Relaxed crystal structures

EuHgSn (P63mc), relaxed in r2SCAN:
{"group": "P6_3mc", "cell": {"a": 4.921, "c": 7.91}, "sites": [["Eu", "2a", 0, 0, 0], ["Hg", "2b", "1/3", "2/3", 0.1943], ["Sn", "2b", "1/3", "2/3", 0.7841]]}

EuZnSn (Pnma), relaxed in r2SCAN:
{"group": "Pnma", "cell": {"a": 7.791, "b": 4.737, "c": 8.071}, "sites": [["Eu", "4c", -0.0031, 0.25, 0.7136], ["Zn", "4c", 0.1796, 0.25, 0.0833], ["Sn", "4c", 0.2888, 0.25, 0.4097]]}

LiEuBi (Pnma), relaxed in r2SCAN:
{"group": "Pnma", "cell": {"a": 7.993, "b": 4.858, "c": 8.55}, "sites": [["Eu", "4c", 0.0052, 0.25, 0.7092], ["Li", "4c", 0.1607, 0.25, 0.0755], ["Bi", "4c", 0.2732, 0.25, 0.4061]]}

LiEuAs (Pnma), relaxed in r2SCAN:
{"group": "Pnma", "cell": {"a": 7.438, "b": 4.441, "c": 7.955}, "sites": [["Eu", "4c", 0.0097, 0.25, 0.7035], ["Li", "4c", 0.1559, 0.25, 0.0718], ["As", "4c", 0.2739, 0.25, 0.4033]]}

CaEuAs (I4/mmm), relaxed in r2SCAN:
{"group": "I4/mmm", "cell": {"a": 4.567, "c": 16.301}, "sites": [["Ca", "4c", 0, 0.5, 0], ["Eu", "4e", 0, 0, 0.3206], ["As", "4e", 0, 0, 0.1311]]}

LiEuSb (Pnma), relaxed in r2SCAN:
{"group": "Pnma", "cell": {"a": 7.854, "b": 4.77, "c": 8.357}, "sites": [["Eu", "4c", 0.004, 0.25, 0.7105], ["Li", "4c", 0.1626, 0.25, 0.0766], ["Sb", "4c", 0.2739, 0.25, 0.4073]]}

SrEuAs (I4/mmm), relaxed in r2SCAN:
{"group": "I4/mmm", "cell": {"a": 4.657, "c": 16.864}, "sites": [["Eu", "4c", 0, 0.5, 0], ["Sr", "4e", 0, 0, 0.3207], ["As", "4e", 0, 0, 0.1323]]}

EuYbAs (I4/mmm), relaxed in r2SCAN:
{"group": "I4/mmm", "cell": {"a": 4.498, "c": 16.138}, "sites": [["Yb", "4c", 0, 0.5, 0], ["Eu", "4e", 0, 0, 0.3214], ["As", "4e", 0, 0, 0.1287]]}

LaEuAs (I4/mmm), relaxed in r2SCAN:
{"group": "I4/mmm", "cell": {"a": 4.531, "c": 17.05}, "sites": [["La", "4c", 0, 0.5, 0], ["Eu", "4e", 0, 0, 0.3183], ["As", "4e", 0, 0, 0.1363]]}

EuGdAs (I4/mmm), relaxed in r2SCAN:
{"group": "I4/mmm", "cell": {"a": 4.494, "c": 16.448}, "sites": [["Gd", "4c", 0, 0.5, 0], ["Eu", "4e", 0, 0, 0.3192], ["As", "4e", 0, 0, 0.1294]]}

EuYbAs (R3m), relaxed in r2SCAN:
{"group": "R3m", "cell": {"a": 4.315, "c": 18.874}, "sites": [["As", "3a", 0, 0, 0], ["Yb", "3a", 0, 0, 0.261], ["Eu", "3a", 0, 0, 0.7588]]}
